Relaxed surfaces of TiTa8W2 (C2/m)

Miller indices refer to the conventional cell with roughly a = 13.4 Å, b = 4.6 Å, c = 7.1 Å, beta = 119.8°. A slab's termination, or an adsorbate's site, needn't be the most stable one. Unless it was free, the lattice is the bulk crystal's, which may come from another functional.

A (40-3) slab with Ti18W4 beyond the crystal's formula (Ta24Ti21W10), relaxed in PBEsol:
55
Lattice="4.5867 0 0 2.2934 17.9549 0 0 0 24.1889" pbc="T T F"
Ti 2.293 3.468 7.625
Ti 2.293 9.722 7.575
Ti 4.587 1.599 7.668
W 4.587 4.887 7.74
Ti 2.293 6.411 7.678
Ti 4.587 8.203 7.693
Ti 4.587 11.197 7.702
Ti 2.293 13.032 7.689
Ti 4.587 14.893 7.662
W 2.293 16.322 7.681
Ti 4.587 17.741 7.684
Ta 2.293 1.632 9.75
Ti 4.587 13.04 9.654
Ta 4.587 3.255 9.766
Ta 4.587 6.491 9.83
Ta 2.293 8.179 9.828
W 4.587 9.776 9.808
Ta 2.293 11.365 9.79
Ta 2.293 14.712 9.773
Ta 2.293 17.899 9.799
Ta 2.293 4.859 9.918
W 4.587 16.303 9.875
Ta 4.587 8.238 12.045
Ta 4.587 14.674 12.024
Ta 4.587 1.633 12.129
W 2.293 3.215 12.092
Ta 4.587 4.788 12.144
Ti 2.293 6.513 12.094
W 2.293 9.811 12.097
Ta 4.587 11.392 12.059
Ta 2.293 13.055 12.091
Ta 4.587 17.926 12.098
Ta 2.293 16.306 12.165
Ta 2.293 8.166 14.271
W 2.293 14.677 14.314
Ta 2.293 1.66 14.399
W 4.587 3.249 14.381
Ta 2.293 4.847 14.361
Ta 4.587 6.535 14.359
Ta 4.587 9.771 14.423
Ta 2.293 11.394 14.439
Ta 4.587 13.082 14.39
Ta 4.587 16.269 14.416
Ti 2.293 17.94 14.535
W 4.587 8.139 16.449
Ti 4.587 1.829 16.487
Ti 4.587 4.823 16.496
Ti 2.293 6.615 16.511
Ti 4.587 11.427 16.521
Ti 2.293 13.239 16.505
W 4.587 14.658 16.508
Ti 2.293 16.088 16.527
Ti 4.587 17.948 16.5
Ti 2.293 3.303 16.614
Ti 2.293 9.558 16.564

A (40-3) slab with Ta16Ti6 beyond the crystal's formula (Ta40Ti9W6), relaxed in PBEsol:
55
Lattice="4.5867 0 0 2.2934 17.9549 0 0 0 24.1889" pbc="T T F"
Ti 2.292 16.279 7.508
Ti 4.586 1.563 7.558
Ti 4.587 4.972 7.567
Ta 2.295 6.595 7.626
Ta 4.587 8.198 7.638
Ta 2.294 9.795 7.557
Ta 4.586 11.378 7.632
Ta 4.585 14.683 7.639
Ta 2.293 3.294 7.653
Ta 2.293 13.012 7.665
Ta 4.587 17.848 7.652
Ta 4.587 3.252 9.69
Ta 2.293 1.622 9.79
Ta 2.294 4.898 9.814
W 4.587 9.808 9.829
Ti 4.586 13.029 9.795
Ta 2.293 14.697 9.788
W 4.587 16.271 9.793
Ta 2.293 17.892 9.762
Ta 4.587 6.529 9.853
Ta 2.294 8.218 9.868
Ta 2.293 11.378 9.869
W 2.293 3.236 12.041
Ta 4.586 1.652 12.083
Ta 4.588 4.798 12.098
Ti 2.293 6.513 12.094
Ta 4.586 8.228 12.091
W 2.293 9.79 12.147
Ta 4.587 11.374 12.106
Ta 2.293 13.076 12.134
Ta 4.586 14.694 12.057
Ta 2.294 16.287 12.132
Ta 4.587 17.904 12.055
Ta 2.294 1.648 14.32
Ta 2.293 4.808 14.321
Ta 4.587 6.497 14.336
W 4.587 3.217 14.36
Ta 2.293 8.127 14.375
Ta 2.294 11.404 14.399
Ta 4.587 13.088 14.427
W 2.293 14.71 14.396
Ta 4.587 16.284 14.401
Ti 2.294 17.952 14.394
Ta 4.587 9.774 14.499
Ta 2.293 0.014 16.524
Ta 2.293 9.731 16.536
Ta 2.294 13.133 16.537
Ta 4.587 1.647 16.557
Ta 2.293 3.231 16.632
Ta 4.586 4.828 16.551
Ta 2.292 6.431 16.563
Ti 4.587 8.054 16.622
Ti 4.587 11.462 16.631
Ta 2.295 16.298 16.55
Ti 4.588 14.701 16.681

A (40-3) slab with Ta24Ti9 beyond the crystal's formula (Ta80Ti16W14), relaxed in PBEsol:
110
Lattice="4.5867 0 0 0 35.9098 0 0 0 24.1889" pbc="T T F"
Ti 2.293 16.238 7.505
Ti 2.293 19.477 7.523
Ti 2.293 22.911 7.499
Ta 0 27.776 7.496
Ti 0 34.289 7.507
Ti 0 1.615 7.593
Ta 2.293 3.431 7.647
Ta 2.293 9.739 7.603
Ta 0 14.633 7.649
Ta 0 17.814 7.634
Ta 0 21.21 7.601
Ta 0 24.561 7.558
Ta 2.293 26.175 7.565
Ta 2.293 29.369 7.59
Ta 0 31.008 7.638
Ta 2.293 32.674 7.629
W 0 4.948 7.732
Ta 2.293 6.496 7.68
Ta 0 8.172 7.682
Ta 0 11.329 7.665
Ta 2.293 12.973 7.688
Ta 2.293 35.842 7.675
Ta 2.293 21.192 9.632
Ta 2.293 17.872 9.743
Ta 0 22.843 9.732
Ta 2.293 1.658 9.807
Ta 0 3.273 9.787
Ti 0 13.001 9.814
Ta 2.293 14.674 9.8
W 0 16.251 9.787
Ta 0 19.559 9.755
Ta 2.293 24.484 9.761
Ta 0 26.185 9.784
W 2.293 27.781 9.763
Ta 0 29.35 9.824
Ti 2.293 31.005 9.77
Ta 0 32.676 9.781
W 2.293 34.248 9.799
Ta 0 35.87 9.774
Ta 0 6.513 9.924
Ta 2.293 8.189 9.928
W 0 9.779 9.88
Ta 2.293 11.347 9.905
Ta 2.293 4.891 9.951
Ta 0 17.908 12.034
W 0 21.203 11.985
Ta 2.293 22.757 12.018
Ti 0 24.456 11.983
Ta 2.293 26.183 11.992
Ta 2.293 32.648 12.049
Ta 0 1.641 12.119
W 2.293 3.224 12.116
Ta 0 11.362 12.139
Ta 0 14.693 12.063
Ta 2.293 16.288 12.126
Ta 2.293 19.618 12.05
W 0 27.757 12.073
Ta 2.293 29.339 12.069
Ta 0 31.03 12.115
Ta 0 34.243 12.14
Ta 2.293 35.861 12.074
Ta 0 4.798 12.197
Ti 2.293 6.524 12.205
Ta 0 8.223 12.17
W 2.293 9.778 12.203
Ta 2.293 13.072 12.155
Ta 0 26.09 14.238
Ta 0 19.634 14.283
W 2.293 21.201 14.308
Ta 0 22.792 14.261
Ta 2.293 24.467 14.265
Ta 2.293 1.63 14.365
W 0 3.2 14.426
Ta 2.293 4.795 14.405
Ta 0 6.497 14.428
Ta 2.293 11.421 14.434
Ta 0 13.108 14.446
W 2.293 14.73 14.402
Ta 0 16.306 14.389
Ti 2.293 17.98 14.375
Ta 2.293 27.707 14.402
Ta 0 29.323 14.382
Ta 2.293 31.02 14.415
W 0 32.642 14.39
Ta 2.293 34.214 14.408
Ti 0 35.885 14.419
Ta 2.293 8.137 14.457
Ta 0 9.788 14.557
Ta 2.293 16.348 16.54
Ta 0 18.008 16.5
Ta 2.293 19.652 16.524
Ta 2.293 22.808 16.507
Ta 0 24.485 16.508
W 2.293 26.032 16.457
Ta 0 27.55 16.542
Ta 0 31.048 16.514
Ta 0 1.611 16.599
Ta 0 4.806 16.624
Ta 2.293 6.419 16.631
Ta 2.293 9.77 16.588
Ta 2.293 13.166 16.555
Ta 0 21.242 16.586
Ti 2.293 29.366 16.596
Ta 0 34.216 16.56
Ta 2.293 35.883 16.551
Ta 2.293 3.204 16.693
Ti 0 8.07 16.69
Ti 0 11.503 16.666
Ti 0 14.743 16.684
Ti 2.293 32.601 16.682

A (40-3) slab with Ta20Ti2 beyond the crystal's formula (Ta44Ti5W6), relaxed in PBEsol:
55
Lattice="4.5867 0 0 2.2934 17.9549 0 0 0 24.1889" pbc="T T F"
Ta 2.294 9.784 7.55
Ta 2.293 16.282 7.524
Ti 4.586 1.584 7.552
Ta 2.292 3.349 7.608
Ta 4.586 4.942 7.576
Ta 2.294 6.558 7.603
Ta 4.587 8.191 7.626
Ta 4.587 11.368 7.625
Ta 4.586 14.694 7.611
Ta 4.587 17.832 7.613
Ta 2.295 13.01 7.654
Ta 4.586 3.253 9.722
Ta 2.293 1.629 9.771
Ta 2.293 4.889 9.846
W 4.587 9.806 9.823
Ti 4.585 13.03 9.779
Ta 2.293 14.698 9.801
W 4.587 16.278 9.805
Ta 2.293 17.899 9.775
Ta 4.587 6.521 9.858
Ta 2.293 8.209 9.855
Ta 2.293 11.371 9.862
Ta 4.586 14.693 12.047
Ta 4.587 1.647 12.086
W 2.293 3.23 12.053
Ta 4.588 4.796 12.105
Ti 2.293 6.513 12.094
Ta 4.586 8.229 12.083
W 2.294 9.796 12.136
Ta 4.587 11.378 12.103
Ta 2.293 13.072 12.128
Ta 2.294 16.287 12.142
Ta 4.587 17.909 12.061
Ta 2.294 1.655 14.326
Ta 2.293 4.816 14.334
Ta 4.587 6.505 14.331
Ta 2.293 8.136 14.342
W 4.587 3.22 14.366
Ta 2.294 11.396 14.418
Ta 4.587 13.081 14.414
W 2.293 14.702 14.384
Ta 4.587 16.283 14.388
Ti 2.295 17.95 14.41
Ta 4.588 9.773 14.467
Ta 2.292 0.016 16.535
Ta 4.586 1.657 16.564
Ta 2.293 3.242 16.639
Ta 4.587 4.835 16.563
Ta 2.292 6.468 16.586
Ta 4.588 8.083 16.613
Ta 2.295 9.677 16.581
Ti 4.588 11.441 16.637
Ta 2.293 13.149 16.575
Ta 2.294 16.286 16.578
Ta 4.587 14.698 16.665

A (40-3) slab with Ta8Ti3 beyond the crystal's formula (Ta40Ti7W8), relaxed in PBEsol:
55
Lattice="4.5867 0 0 2.2934 17.9549 0 0 0 24.1889" pbc="T T F"
Ta 2.293 9.758 7.547
Ti 2.293 16.293 7.502
Ti 4.586 1.578 7.556
Ta 2.294 3.412 7.594
Ta 2.294 6.491 7.61
Ta 4.586 8.185 7.617
Ta 4.586 11.362 7.626
Ta 4.586 14.67 7.64
W 4.587 4.933 7.665
Ta 2.294 13.011 7.666
Ta 4.586 17.847 7.659
Ta 4.587 3.26 9.729
Ta 2.293 1.643 9.768
Ta 4.587 6.511 9.84
Ta 2.293 8.196 9.846
W 4.587 9.795 9.816
Ti 4.586 13.023 9.791
Ta 2.293 14.699 9.79
W 4.587 16.274 9.792
Ta 2.293 17.898 9.752
Ta 2.294 4.884 9.876
Ta 2.293 11.363 9.861
Ta 4.587 1.65 12.086
W 2.294 3.232 12.06
Ta 4.588 4.798 12.119
Ti 2.293 6.513 12.094
Ta 4.586 8.228 12.07
W 2.293 9.793 12.128
Ta 4.587 11.376 12.102
Ta 2.293 13.072 12.137
Ta 4.586 14.691 12.056
Ta 2.294 16.289 12.133
Ta 4.588 17.908 12.052
Ta 2.294 1.663 14.328
Ta 2.294 4.83 14.343
Ta 4.587 6.514 14.349
Ta 2.293 8.142 14.312
Ti 0.001 0.003 14.398
W 4.587 3.23 14.373
Ta 2.293 11.383 14.421
Ta 4.587 13.082 14.437
W 2.293 14.707 14.397
Ta 4.587 16.282 14.399
Ta 4.587 9.766 14.46
Ta 2.293 0.014 16.523
W 4.587 8.093 16.523
Ta 2.294 13.134 16.53
Ta 2.294 16.311 16.549
Ta 4.587 1.664 16.563
Ta 2.294 3.268 16.642
Ta 4.587 4.84 16.572
Ta 2.293 6.535 16.579
Ta 2.293 9.614 16.595
Ti 4.587 11.447 16.632
Ti 4.587 14.688 16.687

A (40-3) slab with Ta30Ti3 beyond the crystal's formula (Ta86Ti10W14), relaxed in PBEsol:
110
Lattice="4.5867 0 0 0 35.9098 0 0 0 24.1889" pbc="T T F"
Ta 2.293 16.247 7.519
Ti 2.293 19.509 7.518
Ta 2.293 22.886 7.515
Ta 0 24.513 7.541
Ta 0 27.759 7.496
Ta 0 34.277 7.53
Ti 0 1.608 7.591
Ta 2.293 3.428 7.643
Ta 2.293 9.739 7.595
Ta 0 14.655 7.62
Ta 0 17.799 7.595
Ta 0 21.286 7.559
Ta 2.293 26.159 7.565
Ta 2.293 29.35 7.587
Ta 0 31 7.628
Ta 2.293 32.683 7.603
Ta 2.293 35.827 7.634
W 0 4.94 7.719
Ta 2.293 6.495 7.671
Ta 0 8.173 7.672
Ta 0 11.331 7.659
Ta 2.293 12.977 7.678
Ta 0 19.573 9.734
Ta 2.293 21.199 9.669
Ta 2.293 1.649 9.802
Ta 0 3.27 9.78
Ti 0 13.009 9.801
Ta 2.293 14.68 9.81
W 0 16.262 9.799
Ta 2.293 17.885 9.754
Ta 0 22.838 9.781
Ta 2.293 24.476 9.784
Ta 0 26.17 9.783
W 2.293 27.77 9.765
Ta 0 29.338 9.82
Ti 2.293 31 9.754
Ta 0 32.67 9.792
W 2.293 34.252 9.812
Ta 0 35.871 9.799
Ta 2.293 4.888 9.939
Ta 0 6.509 9.908
Ta 2.293 8.19 9.912
W 0 9.784 9.871
Ta 2.293 11.349 9.899
Ta 0 17.912 12.038
W 0 21.193 12.002
Ta 2.293 22.759 12.041
Ti 0 24.463 12.01
Ta 2.293 26.182 12.006
Ta 2.293 32.648 12.04
Ta 0 1.647 12.126
W 2.293 3.228 12.114
Ta 0 8.222 12.147
Ta 0 11.371 12.139
Ta 0 14.692 12.054
Ta 2.293 16.288 12.134
Ta 2.293 19.609 12.05
W 0 27.753 12.075
Ta 2.293 29.334 12.063
Ta 0 31.025 12.103
Ta 0 34.242 12.149
Ta 2.293 35.865 12.086
Ta 0 4.799 12.183
Ti 2.293 6.517 12.179
W 2.293 9.787 12.187
Ta 2.293 13.068 12.151
Ta 0 19.632 14.29
W 2.293 21.196 14.318
Ta 0 22.791 14.277
Ta 2.293 24.471 14.281
Ta 0 26.093 14.25
Ta 2.293 1.643 14.369
W 0 3.21 14.424
Ta 2.293 4.81 14.406
Ta 0 6.504 14.405
Ta 2.293 8.142 14.408
Ta 0 13.096 14.435
W 2.293 14.719 14.39
Ta 0 16.3 14.379
Ti 2.293 17.972 14.388
Ta 2.293 27.71 14.409
Ta 0 29.331 14.386
Ta 2.293 31.019 14.39
W 0 32.638 14.377
Ta 2.293 34.22 14.397
Ti 0 35.89 14.435
Ta 0 9.782 14.52
Ta 2.293 11.408 14.455
Ta 0 18.004 16.511
Ta 2.293 19.649 16.53
Ta 2.293 22.807 16.517
Ta 0 24.485 16.518
W 2.293 26.04 16.47
Ta 0 27.553 16.546
Ta 0 1.631 16.602
Ta 0 4.821 16.624
Ta 2.293 6.468 16.648
Ta 2.293 9.694 16.63
Ta 2.293 13.181 16.594
Ta 2.293 16.325 16.569
Ta 0 21.241 16.594
Ti 2.293 29.373 16.598
Ta 0 31.063 16.554
Ta 0 34.207 16.586
Ta 2.293 35.89 16.561
Ta 2.293 3.221 16.693
Ta 0 8.095 16.674
Ti 0 11.471 16.67
Ta 0 14.733 16.669
Ta 2.293 32.613 16.658
